Relaxed structures: P63/mmc Ti2AlC(0001) on P4/nmm Bi2OS2(001)

12 cells of Ti2AlC(0001) on 6 of Bi2OS2(001), with [11-20] along [120]; the film is strained by +1.8% and −5.0% in the plane and +1.1% along its normal. The learned potential PET-MAD placed the film on the substrate, for up to three pairs of terminations. DFT then relaxed up to 6 Å on each side of the interface, with the rest of the substrate held and the rest of the film rigid, and the same atoms of each slab alone.

The interface (24 Al, 48 Bi, 24 C, 24 O, 48 S and 48 Ti atoms), relaxed in r2SCAN+rVV10:
216
Lattice="3.9508 7.9017 0 -7.9017 7.9017 0 0 0 53.76" pbc="T T F"
S 0.004 1.98 7.056
S -3.947 5.93 7.056
S 0.004 5.93 7.056
S -3.947 9.881 7.056
S 0.004 9.881 7.056
S -3.947 13.832 7.056
Bi -1.984 3.952 7.399
Bi 1.967 3.952 7.399
Bi -5.934 7.903 7.399
Bi -1.984 7.903 7.399
Bi 1.967 7.903 7.399
Bi -1.984 11.854 7.399
S -1.975 3.952 9.885
S 1.976 3.952 9.885
S -5.926 7.903 9.885
S -1.975 7.903 9.885
S 1.976 7.903 9.885
S -1.975 11.854 9.885
Bi 0 1.975 11.219
Bi -3.951 5.926 11.219
Bi 0 5.926 11.219
Bi -3.951 9.877 11.219
Bi 0 9.877 11.219
Bi -3.951 13.828 11.219
O 0 0 12.474
O -1.975 1.975 12.474
O -3.951 3.951 12.474
O 0 3.951 12.474
O -5.926 5.926 12.474
O -1.975 5.926 12.474
O 1.975 5.926 12.474
O -3.951 7.902 12.474
O 0 7.902 12.474
O -5.926 9.877 12.474
O -1.975 9.877 12.474
O -3.951 11.852 12.474
Bi -1.975 3.951 13.729
Bi 1.975 3.951 13.729
Bi -5.926 7.902 13.729
Bi -1.975 7.902 13.729
Bi 1.975 7.902 13.729
Bi -1.975 11.852 13.729
S 0 1.975 15.081
S -3.951 5.926 15.081
S 0 5.926 15.081
S -3.951 9.877 15.081
S 0 9.877 15.081
S -3.951 13.828 15.081
Bi 0 1.975 17.584
Bi -3.951 5.926 17.584
Bi 0 5.926 17.584
Bi -3.951 9.877 17.584
Bi 0 9.877 17.584
Bi -3.951 13.828 17.584
S -1.975 3.951 17.945
S 1.975 3.951 17.945
S -5.926 7.902 17.945
S -1.975 7.902 17.945
S 1.975 7.902 17.945
S -1.975 11.852 17.945
S 0 1.975 20.923
S -3.951 5.926 20.923
S 0 5.926 20.923
S -3.951 9.877 20.923
S 0 9.877 20.923
S -3.951 13.828 20.923
Bi -1.975 3.951 21.284
Bi 1.975 3.951 21.284
Bi -5.926 7.902 21.284
Bi -1.975 7.902 21.284
Bi 1.975 7.902 21.284
Bi -1.975 11.852 21.284
S -1.975 3.951 23.788
S 1.975 3.951 23.788
S -5.926 7.902 23.788
S -1.975 7.902 23.788
S 1.975 7.902 23.788
S -1.975 11.852 23.788
Bi 0 1.975 25.139
Bi -3.951 5.926 25.139
Bi 0 5.926 25.139
Bi -3.951 9.877 25.139
Bi 0 9.877 25.139
Bi -3.951 13.828 25.139
O 0 0 26.394
O -1.975 1.975 26.394
O -3.951 3.951 26.394
O 0 3.951 26.394
O -5.926 5.926 26.394
O -1.975 5.926 26.394
O 1.975 5.926 26.394
O -3.951 7.902 26.394
O 0 7.902 26.394
O -5.926 9.877 26.394
O -1.975 9.877 26.394
O -3.951 11.852 26.394
Bi -1.975 3.951 27.649
Bi 1.975 3.951 27.649
Bi -5.926 7.902 27.649
Bi -1.975 7.902 27.649
Bi 1.975 7.902 27.649
Bi -1.975 11.852 27.649
S -0.143 5.87 29.133
S -4.085 9.837 29.063
S 0.123 9.908 29.146
S -3.848 13.844 29.108
S -0.003 1.933 29.174
S -3.953 5.927 29.31
Bi -2.005 2.202 30.935
Bi -5.997 6.226 30.924
Bi -5.716 9.503 30.988
Bi -1.628 5.347 31.133
Bi 1.141 4.578 32.781
Bi -3.206 9.346 32.941
S 0.184 2.083 33.447
S -3.053 3.476 33.5
S -4.41 6.595 33.541
S 2.723 7.266 33.456
S -0.492 7.37 33.538
S -3.305 12.404 33.535
Ti -1.425 2.954 35.224
Ti 1.177 8.13 35.191
Ti -7.735 8.22 35.208
Ti -5.002 13.441 35.174
Ti -3.133 5.51 35.276
Ti -0.17 5.61 35.262
Ti -4.702 8.195 35.334
Ti -1.787 8.195 35.3
Ti -6.387 10.828 35.284
Ti -3.423 10.847 35.348
Ti -0.466 10.842 35.329
Ti -2.067 13.465 35.288
C 0.002 3.813 36.407
C -1.676 6.441 36.438
C 1.305 6.445 36.364
C -6.268 9.086 36.405
C -0.336 9.08 36.402
C 2.622 9.082 36.354
C -4.944 11.727 36.429
C -3.621 14.349 36.371
C -2.989 3.792 36.492
C -4.604 6.447 36.521
C -3.31 9.081 36.506
C -1.993 11.732 36.474
Ti 0.099 2.055 37.576
Ti -4.501 4.696 37.639
Ti -1.523 4.69 37.589
Ti 1.431 4.718 37.566
Ti -6.168 7.339 37.587
Ti -3.167 7.324 37.633
Ti -0.212 7.334 37.59
Ti 2.746 7.323 37.553
Ti 1.113 9.934 37.577
Ti -4.847 9.968 37.62
Ti -1.861 9.966 37.626
Ti -3.525 12.623 37.607
Al -1.366 2.971 39.864
Al -3.012 5.604 39.864
Al -0.049 5.604 39.864
Al -7.621 8.238 39.864
Al -4.658 8.238 39.864
Al -1.695 8.238 39.864
Al 1.268 8.238 39.864
Al -6.304 10.872 39.864
Al -3.341 10.872 39.864
Al -0.378 10.872 39.864
Al -4.987 13.506 39.864
Al -2.024 13.506 39.864
Ti 0.155 2.082 42.13
Ti -4.454 4.716 42.13
Ti -1.491 4.716 42.13
Ti 1.472 4.716 42.13
Ti -6.101 7.35 42.13
Ti -3.138 7.35 42.13
Ti -0.174 7.35 42.13
Ti 2.789 7.35 42.13
Ti -4.784 9.984 42.13
Ti -1.821 9.984 42.13
Ti 1.143 9.984 42.13
Ti -3.467 12.618 42.13
C -2.928 3.832 43.292
C 0.035 3.832 43.292
C -4.574 6.466 43.292
C -1.611 6.466 43.292
C 1.352 6.466 43.292
C -6.221 9.1 43.292
C -3.258 9.1 43.292
C -0.294 9.1 43.292
C 2.669 9.1 43.292
C -4.904 11.733 43.292
C -1.941 11.733 43.292
C -3.587 14.367 43.292
Ti -1.403 2.949 44.462
Ti -3.049 5.583 44.462
Ti -0.086 5.583 44.462
Ti -7.658 8.217 44.462
Ti -4.695 8.217 44.462
Ti -1.732 8.217 44.462
Ti 1.231 8.217 44.462
Ti -6.341 10.851 44.462
Ti -3.378 10.851 44.462
Ti -0.415 10.851 44.462
Ti -5.024 13.485 44.462
Ti -2.061 13.485 44.462
Al 0.105 2.06 46.715
Al -4.504 4.694 46.715
Al -1.541 4.694 46.715
Al 1.422 4.694 46.715
Al -6.15 7.327 46.715
Al -3.187 7.327 46.715
Al -0.224 7.327 46.715
Al 2.739 7.327 46.715
Al -4.833 9.961 46.715
Al -1.87 9.961 46.715
Al 1.093 9.961 46.715
Al -3.516 12.595 46.715

The strained slab of P63/mmc Ti2AlC(0001) alone (24 Al, 24 C and 48 Ti atoms), relaxed in r2SCAN+rVV10:
96
Lattice="3.9508 7.9017 0 -7.9017 7.9017 0 0 0 25.6" pbc="T T F"
Ti -1.518 2.83 7.077
Ti -3.165 5.464 7.077
Ti -0.202 5.464 7.077
Ti -7.774 8.098 7.077
Ti -4.811 8.098 7.077
Ti -1.848 8.098 7.077
Ti 1.115 8.098 7.077
Ti -6.457 10.732 7.077
Ti -3.494 10.732 7.077
Ti -0.531 10.732 7.077
Ti -5.14 13.366 7.077
Ti -2.177 13.365 7.077
C -3.045 3.715 8.219
C -0.082 3.715 8.219
C -4.691 6.349 8.219
C -1.728 6.349 8.219
C 1.235 6.349 8.219
C -6.337 8.983 8.219
C -3.374 8.983 8.219
C -0.411 8.983 8.219
C 2.552 8.983 8.219
C -5.021 11.617 8.219
C -2.057 11.617 8.219
C -3.703 14.251 8.219
Ti 0.039 1.964 9.399
Ti -4.571 4.598 9.399
Ti -1.607 4.598 9.399
Ti 1.356 4.598 9.399
Ti -6.217 7.232 9.399
Ti -3.254 7.232 9.399
Ti -0.29 7.232 9.399
Ti 2.673 7.232 9.399
Ti -4.9 9.866 9.399
Ti -1.937 9.866 9.399
Ti 1.026 9.866 9.399
Ti -3.583 12.5 9.399
Al -1.444 2.872 11.676
Al -3.09 5.506 11.676
Al -0.127 5.506 11.676
Al -7.699 8.14 11.676
Al -4.736 8.14 11.676
Al -1.773 8.14 11.676
Al 1.19 8.14 11.676
Al -6.382 10.774 11.676
Al -3.419 10.774 11.676
Al -0.456 10.774 11.676
Al -5.065 13.408 11.676
Al -2.102 13.408 11.676
Ti 0.077 1.984 13.942
Ti -4.532 4.618 13.942
Ti -1.569 4.618 13.942
Ti 1.394 4.618 13.942
Ti -6.178 7.252 13.942
Ti -3.215 7.252 13.942
Ti -0.252 7.252 13.942
Ti 2.711 7.252 13.942
Ti -4.861 9.885 13.942
Ti -1.898 9.885 13.942
Ti 1.065 9.885 13.942
Ti -3.544 12.519 13.942
C -3.006 3.733 15.104
C -0.043 3.733 15.104
C -4.652 6.367 15.104
C -1.689 6.367 15.104
C 1.274 6.367 15.104
C -6.298 9.001 15.104
C -3.335 9.001 15.104
C -0.372 9.001 15.104
C 2.591 9.001 15.104
C -4.981 11.635 15.104
C -2.018 11.635 15.104
C -3.664 14.269 15.104
Ti -1.48 2.851 16.274
Ti -3.127 5.484 16.274
Ti -0.163 5.484 16.274
Ti -7.736 8.118 16.274
Ti -4.773 8.118 16.274
Ti -1.81 8.118 16.274
Ti 1.154 8.118 16.274
Ti -6.419 10.752 16.274
Ti -3.456 10.752 16.274
Ti -0.493 10.752 16.274
Ti -5.102 13.386 16.274
Ti -2.139 13.386 16.274
Al 0.028 1.961 18.527
Al -4.582 4.595 18.527
Al -1.619 4.595 18.527
Al 1.345 4.595 18.527
Al -6.228 7.229 18.527
Al -3.265 7.229 18.527
Al -0.301 7.229 18.527
Al 2.662 7.229 18.527
Al -4.911 9.863 18.527
Al -1.948 9.863 18.527
Al 1.015 9.863 18.527
Al -3.594 12.497 18.527
